Relaxed structures from a DFT study of a neutral P atom on Si's site in H-covered Si(001)-2×1

They can include metastable forms and reference structures, such as a clean host or a free molecule. Learned potentials proposed many of the starting structures, and made any amorphous part.

A slab (H48PSi223, net moment 0.9 μB), relaxed in r2SCAN+rVV10 with the first 64 atoms held:
272
Lattice="15.3748 0 0 0 15.3748 0 0 0 32.5" pbc="T T F"
H 1.133 1.922 6
H 2.711 1.922 6
H 4.977 1.922 6
H 6.554 1.922 6
H 8.82 1.922 6
H 10.398 1.922 6
H 12.664 1.922 6
H 14.242 1.922 6
H 1.133 5.766 6
H 2.711 5.766 6
H 4.977 5.766 6
H 6.554 5.766 6
H 8.82 5.766 6
H 10.398 5.766 6
H 12.664 5.766 6
H 14.242 5.766 6
H 1.133 9.609 6
H 2.711 9.609 6
H 4.977 9.609 6
H 6.554 9.609 6
H 8.82 9.609 6
H 10.398 9.609 6
H 12.664 9.609 6
H 14.242 9.609 6
H 1.133 13.453 6
H 2.711 13.453 6
H 4.977 13.453 6
H 6.554 13.453 6
H 8.82 13.453 6
H 10.398 13.453 6
H 12.664 13.453 6
H 14.242 13.453 6
Si 0 1.922 6.968
Si 3.844 1.922 6.968
Si 7.687 1.922 6.968
Si 11.531 1.922 6.968
Si 0 5.766 6.968
Si 3.844 5.766 6.968
Si 7.687 5.766 6.968
Si 11.531 5.766 6.968
Si 0 9.609 6.968
Si 3.844 9.609 6.968
Si 7.687 9.609 6.968
Si 11.531 9.609 6.968
Si 0 13.453 6.968
Si 3.844 13.453 6.968
Si 7.687 13.453 6.968
Si 11.531 13.453 6.968
Si 0 0 8.327
Si 3.844 0 8.327
Si 7.687 0 8.327
Si 11.531 0 8.327
Si 0 3.844 8.327
Si 3.844 3.844 8.327
Si 7.687 3.844 8.327
Si 11.531 3.844 8.327
Si 0 7.687 8.327
Si 3.844 7.687 8.327
Si 7.687 7.687 8.327
Si 11.531 7.687 8.327
Si 0 11.531 8.327
Si 3.844 11.531 8.327
Si 7.687 11.531 8.327
Si 11.531 11.531 8.327
Si 1.922 -0.001 9.682
Si 5.766 0 9.687
Si 9.609 0 9.681
Si 13.453 0 9.687
Si 1.922 3.843 9.681
Si 5.766 3.843 9.687
Si 9.609 3.844 9.681
Si 13.453 3.843 9.687
Si 1.922 7.688 9.681
Si 5.766 7.688 9.687
Si 9.609 7.687 9.681
Si 13.453 7.688 9.687
Si 1.922 11.532 9.682
Si 5.766 11.531 9.687
Si 9.609 11.532 9.681
Si 13.453 11.531 9.687
Si 1.922 1.921 11.037
Si 5.766 1.922 11.048
Si 9.609 1.922 11.037
Si 13.453 1.921 11.048
Si 1.922 5.765 11.037
Si 5.766 5.766 11.048
Si 9.609 5.766 11.037
Si 13.453 5.765 11.048
Si 1.922 9.61 11.037
Si 5.766 9.61 11.048
Si 9.609 9.609 11.037
Si 13.453 9.61 11.048
Si 1.922 13.453 11.04
Si 5.766 13.453 11.049
Si 9.609 13.453 11.038
Si 13.452 13.453 11.048
Si 0.007 1.921 12.401
Si 3.838 1.921 12.401
Si 7.695 1.922 12.401
Si 11.524 1.921 12.401
Si 0.006 5.765 12.401
Si 3.838 5.766 12.401
Si 7.694 5.766 12.401
Si 11.525 5.765 12.401
Si 0.006 9.61 12.401
Si 3.837 9.61 12.401
Si 7.695 9.61 12.401
Si 11.524 9.61 12.401
Si 0.004 13.453 12.404
Si 3.84 13.453 12.404
Si 7.694 13.453 12.403
Si 11.525 13.453 12.403
Si 0.008 0 13.762
Si 3.837 0.001 13.763
Si 7.699 0.001 13.761
Si 11.52 0.001 13.761
Si 0.01 3.842 13.759
Si 3.834 3.843 13.759
Si 7.698 3.844 13.759
Si 11.521 3.843 13.759
Si 0.01 7.688 13.759
Si 3.834 7.689 13.759
Si 7.698 7.688 13.759
Si 11.521 7.687 13.759
Si 0.007 11.53 13.763
Si 3.836 11.531 13.762
Si 7.698 11.531 13.761
Si 11.52 11.531 13.761
Si 5.77 0.003 15.102
Si 9.609 0 15.142
Si 13.45 0.001 15.101
Si 1.923 3.842 15.138
Si 5.766 3.843 15.095
Si 9.61 3.843 15.139
Si 13.452 3.842 15.095
Si 1.921 7.689 15.138
Si 5.767 7.689 15.095
Si 9.609 7.689 15.139
Si 13.453 7.688 15.095
Si 1.922 11.533 15.138
Si 5.768 11.53 15.101
Si 9.609 11.532 15.142
Si 13.448 11.529 15.102
Si 1.922 15.373 15.138
Si 5.762 5.766 16.441
Si 13.457 5.765 16.441
Si 5.767 13.453 16.449
Si 13.452 13.453 16.449
Si 1.922 1.919 16.504
Si 5.77 1.927 16.453
Si 9.61 1.923 16.51
Si 13.449 1.925 16.453
Si 1.922 5.766 16.503
Si 9.609 5.766 16.506
Si 1.922 9.612 16.504
Si 5.769 9.606 16.453
Si 9.609 9.608 16.51
Si 13.448 9.604 16.453
Si 1.922 13.453 16.508
Si 9.609 13.453 16.513
Si 3.874 1.919 17.833
Si 7.665 1.922 17.846
Si 11.554 1.923 17.845
Si 15.345 1.916 17.832
Si 3.877 5.766 17.832
Si 7.65 5.766 17.827
Si 11.569 5.765 17.827
Si 15.342 5.765 17.832
Si 3.873 9.615 17.832
Si 7.664 9.608 17.845
Si 11.553 9.609 17.846
Si 15.344 9.612 17.832
Si 3.878 13.453 17.835
Si 7.653 13.453 17.839
Si 11.565 13.453 17.839
Si 15.341 13.453 17.834
Si 3.89 -0.001 19.194
Si 7.639 -0.001 19.2
Si 11.579 0 19.2
Si 3.885 3.843 19.186
Si 15.335 3.84 19.184
Si 7.633 3.856 19.197
Si 11.589 3.856 19.195
Si 3.884 7.691 19.184
Si 7.629 7.675 19.195
Si 11.585 7.676 19.197
Si 15.334 7.688 19.185
Si 3.891 11.534 19.194
Si 7.639 11.531 19.2
Si 11.58 11.533 19.2
Si 15.328 11.532 19.194
Si 15.328 15.372 19.194
Si 9.614 3.832 20.447
Si 9.605 7.699 20.447
Si 9.608 0.002 20.454
Si 1.923 3.842 20.453
Si 1.921 7.689 20.453
Si 1.923 11.533 20.453
Si 9.61 11.529 20.454
Si 1.921 15.373 20.453
Si 5.754 3.835 20.638
Si 13.464 3.835 20.637
Si 5.755 7.696 20.637
Si 13.465 7.696 20.637
Si 5.762 11.537 20.649
Si 13.455 11.537 20.649
Si 5.763 15.369 20.649
Si 13.457 15.369 20.649
P 9.609 5.766 21.721
Si 1.922 1.92 21.771
Si 9.61 1.923 21.78
Si 1.922 5.765 21.772
Si 1.922 9.611 21.771
Si 9.608 9.609 21.78
Si 1.922 13.453 21.776
Si 9.609 13.453 21.779
Si 5.759 1.918 22.041
Si 13.46 1.918 22.041
Si 5.761 5.766 22.003
Si 13.458 5.765 22.003
Si 5.758 9.613 22.041
Si 13.46 9.613 22.041
Si 5.764 13.453 22.051
Si 13.455 13.452 22.051
Si 7.825 5.768 23.2
Si 11.394 5.763 23.2
Si 0.116 1.919 23.275
Si 3.728 1.919 23.275
Si 7.794 1.91 23.267
Si 11.426 1.91 23.267
Si 0.103 5.766 23.279
Si 3.741 5.764 23.279
Si 0.116 9.612 23.275
Si 3.728 9.611 23.275
Si 7.793 9.621 23.267
Si 11.425 9.621 23.266
Si 0.114 13.454 23.279
Si 3.73 13.452 23.279
Si 7.798 13.455 23.279
Si 11.42 13.451 23.279
Si 8.416 3.847 24.433
Si 10.805 3.844 24.435
Si 8.414 7.687 24.435
Si 10.803 7.684 24.432
Si 0.719 0 24.499
Si 3.124 -0.001 24.499
Si 8.409 0.001 24.495
Si 10.811 -0.001 24.494
Si 0.718 3.843 24.493
Si 3.126 3.842 24.494
Si 0.719 7.689 24.494
Si 3.126 7.688 24.493
Si 0.72 11.532 24.499
Si 3.125 11.531 24.499
Si 8.407 11.532 24.494
Si 10.809 11.53 24.494
H 7.855 3.964 25.811
H 11.367 3.96 25.813
H 7.852 7.57 25.813
H 11.364 7.567 25.81
H 0.179 0.005 25.891
H 3.663 0.003 25.892
H 7.867 0.015 25.886
H 11.352 0.011 25.886
H 0.185 3.844 25.888
H 3.66 3.842 25.888
H 0.185 7.689 25.888
H 3.66 7.687 25.888
H 0.181 11.528 25.892
H 3.665 11.526 25.891
H 7.867 11.52 25.886
H 11.352 11.515 25.886

A slab (H48PSi223), relaxed in r2SCAN+rVV10 with the first 64 atoms held:
272
Lattice="15.3748 0 0 0 15.3748 0 0 0 32.5" pbc="T T F"
H 1.133 1.922 6
H 2.711 1.922 6
H 4.977 1.922 6
H 6.554 1.922 6
H 8.82 1.922 6
H 10.398 1.922 6
H 12.664 1.922 6
H 14.242 1.922 6
H 1.133 5.766 6
H 2.711 5.766 6
H 4.977 5.766 6
H 6.554 5.766 6
H 8.82 5.766 6
H 10.398 5.766 6
H 12.664 5.766 6
H 14.242 5.766 6
H 1.133 9.609 6
H 2.711 9.609 6
H 4.977 9.609 6
H 6.554 9.609 6
H 8.82 9.609 6
H 10.398 9.609 6
H 12.664 9.609 6
H 14.242 9.609 6
H 1.133 13.453 6
H 2.711 13.453 6
H 4.977 13.453 6
H 6.554 13.453 6
H 8.82 13.453 6
H 10.398 13.453 6
H 12.664 13.453 6
H 14.242 13.453 6
Si 0 1.922 6.968
Si 3.844 1.922 6.968
Si 7.687 1.922 6.968
Si 11.531 1.922 6.968
Si 0 5.766 6.968
Si 3.844 5.766 6.968
Si 7.687 5.766 6.968
Si 11.531 5.766 6.968
Si 0 9.609 6.968
Si 3.844 9.609 6.968
Si 7.687 9.609 6.968
Si 11.531 9.609 6.968
Si 0 13.453 6.968
Si 3.844 13.453 6.968
Si 7.687 13.453 6.968
Si 11.531 13.453 6.968
Si 0 0 8.327
Si 3.844 0 8.327
Si 7.687 0 8.327
Si 11.531 0 8.327
Si 0 3.844 8.327
Si 3.844 3.844 8.327
Si 7.687 3.844 8.327
Si 11.531 3.844 8.327
Si 0 7.687 8.327
Si 3.844 7.687 8.327
Si 7.687 7.687 8.327
Si 11.531 7.687 8.327
Si 0 11.531 8.327
Si 3.844 11.531 8.327
Si 7.687 11.531 8.327
Si 11.531 11.531 8.327
Si 1.921 0 9.681
Si 5.766 0 9.687
Si 9.61 0 9.681
Si 13.453 0 9.688
Si 1.922 3.844 9.681
Si 5.766 3.843 9.686
Si 9.609 3.843 9.681
Si 13.453 3.844 9.687
Si 1.922 7.688 9.681
Si 5.766 7.687 9.687
Si 9.609 7.687 9.681
Si 13.453 7.687 9.687
Si 1.922 11.531 9.681
Si 5.765 11.531 9.686
Si 9.609 11.531 9.681
Si 13.453 11.531 9.687
Si 1.921 1.922 11.037
Si 5.766 1.922 11.048
Si 9.61 1.922 11.037
Si 13.454 1.923 11.05
Si 1.921 5.766 11.037
Si 5.766 5.765 11.048
Si 9.61 5.765 11.037
Si 13.453 5.765 11.049
Si 1.921 9.61 11.037
Si 5.765 9.61 11.048
Si 9.61 9.609 11.037
Si 13.453 9.609 11.049
Si 1.921 13.453 11.037
Si 5.765 13.453 11.048
Si 9.61 13.452 11.037
Si 13.452 13.451 11.05
Si 0.008 1.925 12.405
Si 3.836 1.921 12.401
Si 7.695 1.922 12.401
Si 11.525 1.923 12.403
Si 0.007 5.766 12.403
Si 3.837 5.765 12.4
Si 7.695 5.765 12.4
Si 11.524 5.765 12.402
Si 0.007 9.61 12.402
Si 3.837 9.61 12.4
Si 7.694 9.61 12.4
Si 11.524 9.608 12.403
Si 11.523 13.45 12.405
Si 0.007 13.452 12.403
Si 3.836 13.453 12.401
Si 7.695 13.454 12.401
Si 0.01 0.001 13.759
Si 3.832 0 13.758
Si 7.699 0 13.759
Si 11.522 -0.001 13.759
Si 0.014 3.848 13.765
Si 3.832 3.843 13.758
Si 7.701 3.844 13.759
Si 11.52 3.845 13.763
Si 0.011 7.688 13.761
Si 3.832 7.687 13.757
Si 7.699 7.688 13.757
Si 11.521 7.687 13.761
Si 0.011 11.53 13.763
Si 3.83 11.531 13.759
Si 7.699 11.532 13.758
Si 11.518 11.527 13.765
Si 1.92 0.001 15.139
Si 5.765 0 15.093
Si 9.611 -0.001 15.139
Si 13.453 0 15.096
Si 1.927 3.848 15.148
Si 5.766 3.839 15.091
Si 9.607 3.845 15.146
Si 13.454 3.843 15.099
Si 1.923 7.688 15.142
Si 5.766 7.688 15.091
Si 9.608 7.687 15.142
Si 13.453 7.687 15.098
Si 1.924 11.53 15.146
Si 5.765 11.536 15.091
Si 9.604 11.527 15.148
Si 13.452 11.531 15.099
Si 5.766 1.921 16.445
Si 13.453 1.921 16.448
Si 5.766 5.762 16.437
Si 13.454 5.765 16.448
Si 5.765 9.613 16.437
Si 13.453 9.609 16.448
Si 5.765 13.454 16.445
Si 13.453 13.453 16.448
Si 1.919 1.921 16.51
Si 9.614 1.919 16.51
Si 1.924 5.776 16.521
Si 9.61 5.772 16.517
Si 1.921 9.603 16.517
Si 9.607 9.599 16.521
Si 1.918 13.456 16.51
Si 9.612 13.454 16.51
Si 3.877 1.92 17.832
Si 7.656 1.915 17.831
Si 11.567 1.92 17.84
Si 15.34 1.919 17.84
Si 3.894 5.76 17.842
Si 7.641 5.751 17.837
Si 11.566 5.764 17.841
Si 15.341 5.763 17.841
Si 3.89 9.624 17.837
Si 7.638 9.616 17.842
Si 11.565 9.612 17.841
Si 15.34 9.611 17.841
Si 3.875 13.46 17.831
Si 7.654 13.455 17.832
Si 11.566 13.456 17.84
Si 15.339 13.455 17.84
Si 3.889 0.003 19.195
Si 11.584 0.001 19.203
Si 15.322 -0.001 19.203
Si 3.887 3.838 19.194
Si 7.646 3.833 19.192
Si 11.584 3.841 19.199
Si 15.323 3.841 19.199
Si 3.893 7.695 19.188
Si 7.639 7.68 19.188
Si 11.576 7.688 19.193
Si 15.33 7.687 19.193
Si 3.885 11.542 19.192
Si 7.644 11.537 19.194
Si 11.583 11.534 19.199
Si 15.322 11.533 19.199
Si 7.642 15.372 19.195
Si 1.92 0.001 20.456
Si 9.611 -0.001 20.456
Si 1.919 3.84 20.455
Si 9.613 3.838 20.456
Si 1.926 7.69 20.465
Si 9.605 7.685 20.464
Si 1.918 11.537 20.456
Si 9.612 11.534 20.455
Si 5.766 0 20.643
Si 5.768 3.847 20.633
P 5.766 7.688 20.635
Si 5.764 11.528 20.633
Si 13.453 0 20.667
Si 13.454 3.841 20.661
Si 13.453 7.687 20.662
Si 13.452 11.533 20.661
Si 1.922 1.921 21.78
Si 9.611 1.918 21.781
Si 1.914 5.765 21.772
Si 9.62 5.761 21.775
Si 1.911 9.614 21.775
Si 9.617 9.61 21.772
Si 1.92 13.457 21.781
Si 9.609 13.454 21.78
Si 5.767 1.927 22.049
Si 5.77 5.775 22.032
Si 5.761 9.6 22.032
Si 5.764 13.448 22.049
Si 13.454 1.924 22.065
Si 13.454 5.764 22.057
Si 13.452 9.611 22.057
Si 13.453 13.451 22.065
Si 0.12 1.926 23.291
Si 3.737 1.919 23.275
Si 7.797 1.919 23.277
Si 11.414 1.92 23.291
Si 0.116 5.77 23.285
Si 3.728 5.786 23.26
Si 7.808 5.783 23.263
Si 11.419 5.764 23.288
Si 0.112 9.611 23.288
Si 3.723 9.592 23.263
Si 7.803 9.589 23.259
Si 11.416 9.605 23.285
Si 11.412 13.449 23.291
Si 0.118 13.454 23.291
Si 3.735 13.456 23.276
Si 7.795 13.456 23.275
Si 0.727 0.003 24.51
Si 3.132 0.001 24.505
Si 8.399 -0.001 24.505
Si 8.384 3.848 24.487
Si 10.793 3.845 24.504
Si 0.744 3.852 24.502
Si 3.153 3.851 24.482
Si 0.721 7.69 24.507
Si 3.125 7.688 24.505
Si 8.407 7.687 24.505
Si 10.81 7.685 24.507
Si 0.739 11.529 24.504
Si 3.147 11.527 24.486
Si 8.378 11.524 24.482
Si 10.787 11.523 24.501
Si 10.804 15.372 24.51
H 0.194 0.004 25.905
H 3.679 0 25.895
H 7.852 0 25.895
H 0.226 3.862 25.902
H 3.703 3.873 25.87
H 7.834 3.871 25.874
H 11.312 3.852 25.904
H 0.189 7.689 25.902
H 3.685 7.687 25.888
H 7.847 7.689 25.888
H 11.342 7.686 25.902
H 0.219 11.523 25.904
H 3.698 11.503 25.874
H 7.828 11.501 25.87
H 11.305 11.511 25.902
H 11.337 15.37 25.905

A slab (H48PSi223), relaxed in r2SCAN+rVV10 with the first 64 atoms held:
272
Lattice="15.3748 0 0 0 15.3748 0 0 0 32.5" pbc="T T F"
H 1.133 1.922 6
H 2.711 1.922 6
H 4.977 1.922 6
H 6.554 1.922 6
H 8.82 1.922 6
H 10.398 1.922 6
H 12.664 1.922 6
H 14.242 1.922 6
H 1.133 5.766 6
H 2.711 5.766 6
H 4.977 5.766 6
H 6.554 5.766 6
H 8.82 5.766 6
H 10.398 5.766 6
H 12.664 5.766 6
H 14.242 5.766 6
H 1.133 9.609 6
H 2.711 9.609 6
H 4.977 9.609 6
H 6.554 9.609 6
H 8.82 9.609 6
H 10.398 9.609 6
H 12.664 9.609 6
H 14.242 9.609 6
H 1.133 13.453 6
H 2.711 13.453 6
H 4.977 13.453 6
H 6.554 13.453 6
H 8.82 13.453 6
H 10.398 13.453 6
H 12.664 13.453 6
H 14.242 13.453 6
Si 0 1.922 6.968
Si 3.844 1.922 6.968
Si 7.687 1.922 6.968
Si 11.531 1.922 6.968
Si 0 5.766 6.968
Si 3.844 5.766 6.968
Si 7.687 5.766 6.968
Si 11.531 5.766 6.968
Si 0 9.609 6.968
Si 3.844 9.609 6.968
Si 7.687 9.609 6.968
Si 11.531 9.609 6.968
Si 0 13.453 6.968
Si 3.844 13.453 6.968
Si 7.687 13.453 6.968
Si 11.531 13.453 6.968
Si 0 0 8.327
Si 3.844 0 8.327
Si 7.687 0 8.327
Si 11.531 0 8.327
Si 0 3.844 8.327
Si 3.844 3.844 8.327
Si 7.687 3.844 8.327
Si 11.531 3.844 8.327
Si 0 7.687 8.327
Si 3.844 7.687 8.327
Si 7.687 7.687 8.327
Si 11.531 7.687 8.327
Si 0 11.531 8.327
Si 3.844 11.531 8.327
Si 7.687 11.531 8.327
Si 11.531 11.531 8.327
Si 1.922 0 9.684
Si 5.765 0 9.686
Si 9.609 0 9.681
Si 13.453 0 9.686
Si 1.922 3.844 9.681
Si 5.766 3.844 9.686
Si 9.609 3.843 9.681
Si 13.453 3.843 9.686
Si 1.922 7.687 9.682
Si 5.766 7.688 9.686
Si 9.609 7.687 9.68
Si 13.453 7.687 9.686
Si 1.922 11.531 9.682
Si 5.765 11.532 9.686
Si 9.609 11.532 9.68
Si 13.453 11.531 9.686
Si 1.922 1.924 11.041
Si 5.765 1.923 11.048
Si 9.61 1.922 11.038
Si 13.454 1.921 11.047
Si 1.922 5.765 11.039
Si 5.765 5.766 11.047
Si 9.609 5.765 11.036
Si 13.454 5.765 11.047
Si 1.922 9.609 11.039
Si 5.765 9.61 11.047
Si 9.609 9.61 11.036
Si 13.453 9.609 11.047
Si 1.921 13.451 11.041
Si 5.765 13.453 11.048
Si 9.609 13.453 11.038
Si 13.453 13.452 11.048
Si 0.005 1.924 12.404
Si 3.839 1.925 12.405
Si 7.693 1.922 12.401
Si 11.526 1.921 12.4
Si 0.006 5.766 12.402
Si 3.838 5.766 12.402
Si 7.694 5.766 12.4
Si 11.525 5.764 12.4
Si 0.005 9.609 12.402
Si 3.838 9.609 12.402
Si 7.694 9.611 12.4
Si 11.524 9.609 12.4
Si 0.004 13.45 12.405
Si 3.838 13.451 12.404
Si 7.692 13.454 12.401
Si 11.525 13.452 12.401
Si 0.011 0 13.76
Si 3.833 0 13.759
Si 7.697 0.001 13.759
Si 11.521 -0.001 13.759
Si 0.008 3.847 13.764
Si 3.838 3.848 13.765
Si 7.697 3.845 13.758
Si 11.523 3.843 13.758
Si 0.01 7.687 13.76
Si 3.834 7.687 13.76
Si 7.697 7.688 13.756
Si 11.521 7.687 13.757
Si 0.006 11.527 13.766
Si 3.836 11.528 13.764
Si 7.696 11.532 13.758
Si 11.521 11.53 13.758
Si 1.922 0 15.14
Si 5.765 0.001 15.095
Si 9.609 0 15.137
Si 13.453 0 15.095
Si 1.922 3.843 15.141
Si 5.773 3.849 15.105
Si 9.611 3.838 15.135
Si 13.448 3.847 15.104
Si 1.922 7.687 15.14
Si 5.768 7.688 15.097
Si 9.609 7.687 15.135
Si 13.451 7.687 15.097
Si 1.921 11.532 15.141
Si 5.77 11.528 15.104
Si 9.608 11.537 15.135
Si 13.446 11.526 15.105
Si 5.764 1.921 16.448
Si 13.455 1.92 16.448
Si 5.764 13.455 16.447
Si 13.454 13.454 16.448
Si 1.922 1.922 16.509
Si 9.61 1.921 16.508
Si 1.923 5.765 16.508
Si 5.77 5.777 16.458
Si 9.611 5.762 16.499
Si 13.452 5.774 16.456
Si 1.921 9.61 16.508
Si 5.767 9.6 16.456
Si 9.608 9.613 16.499
Si 13.449 9.598 16.459
Si 1.922 13.453 16.509
Si 9.609 13.454 16.508
Si 3.876 1.922 17.837
Si 7.654 1.916 17.834
Si 11.565 1.917 17.834
Si 15.343 1.919 17.838
Si 3.876 5.765 17.839
Si 7.672 5.757 17.843
Si 11.55 5.757 17.841
Si 15.344 5.761 17.839
Si 3.875 9.613 17.839
Si 7.669 9.618 17.841
Si 11.546 9.619 17.843
Si 15.343 9.61 17.839
Si 3.876 13.456 17.838
Si 7.653 13.458 17.834
Si 11.564 13.459 17.834
Si 15.343 13.453 17.837
Si 3.89 0.002 19.197
Si 7.637 0 19.199
Si 11.582 0.001 19.199
Si 15.329 -0.002 19.197
Si 3.889 3.844 19.196
Si 7.632 3.834 19.195
Si 11.588 3.837 19.195
Si 15.331 3.839 19.197
Si 3.894 7.689 19.189
Si 7.646 7.689 19.198
Si 11.573 7.686 19.198
Si 15.324 7.685 19.189
Si 3.888 11.536 19.197
Si 7.63 11.538 19.194
Si 11.586 11.541 19.195
Si 15.33 11.531 19.196
Si 9.611 3.848 20.435
Si 9.608 11.527 20.435
Si 1.922 0 20.459
Si 9.609 0 20.453
Si 1.923 3.842 20.461
Si 1.922 7.687 20.465
P 9.609 7.688 20.451
Si 1.921 11.533 20.461
Si 5.762 0.001 20.653
Si 13.457 0 20.653
Si 5.761 3.84 20.652
Si 13.459 3.839 20.653
Si 5.766 7.689 20.662
Si 13.452 7.686 20.662
Si 5.76 11.536 20.653
Si 13.458 11.535 20.652
Si 1.923 1.921 21.783
Si 9.61 1.93 21.783
Si 1.923 5.763 21.783
Si 9.612 5.778 21.76
Si 1.921 9.611 21.783
Si 9.606 9.597 21.76
Si 9.609 13.445 21.783
Si 1.921 13.454 21.783
Si 5.751 5.764 22.044
Si 13.469 5.763 22.046
Si 5.75 9.612 22.046
Si 13.468 9.611 22.044
Si 5.76 1.92 22.051
Si 13.46 1.919 22.052
Si 5.759 13.456 22.051
Si 13.458 13.455 22.051
Si 0.116 1.922 23.286
Si 3.73 1.919 23.287
Si 7.795 1.923 23.278
Si 11.425 1.919 23.277
Si 0.118 5.766 23.291
Si 3.727 5.765 23.29
Si 7.791 5.791 23.252
Si 11.43 5.786 23.256
Si 0.117 9.61 23.29
Si 3.726 9.609 23.29
Si 7.789 9.589 23.256
Si 11.427 9.584 23.251
Si 0.114 13.455 23.287
Si 3.728 13.453 23.286
Si 7.794 13.456 23.278
Si 11.424 13.452 23.278
Si 0.719 0.001 24.509
Si 3.125 -0.001 24.509
Si 8.408 0.002 24.502
Si 0.721 3.842 24.509
Si 3.126 3.84 24.509
Si 8.41 3.862 24.464
Si 10.81 3.857 24.465
Si 0.719 7.688 24.511
Si 3.125 7.687 24.511
Si 8.408 7.689 24.498
Si 10.811 7.686 24.498
Si 0.718 11.535 24.509
Si 3.123 11.533 24.509
Si 8.409 11.518 24.466
Si 10.809 11.513 24.464
Si 10.811 15.373 24.501
H 0.18 0.003 25.902
H 7.869 0.002 25.894
H 0.181 3.846 25.902
H 3.666 3.842 25.902
H 7.871 3.923 25.855
H 11.347 3.911 25.857
H 0.18 7.689 25.904
H 3.664 7.686 25.904
H 7.858 7.689 25.886
H 11.361 7.687 25.885
H 0.178 11.532 25.902
H 3.663 11.528 25.902
H 7.871 11.463 25.858
H 11.348 11.451 25.855
H 3.664 15.372 25.901
H 11.349 15.373 25.894
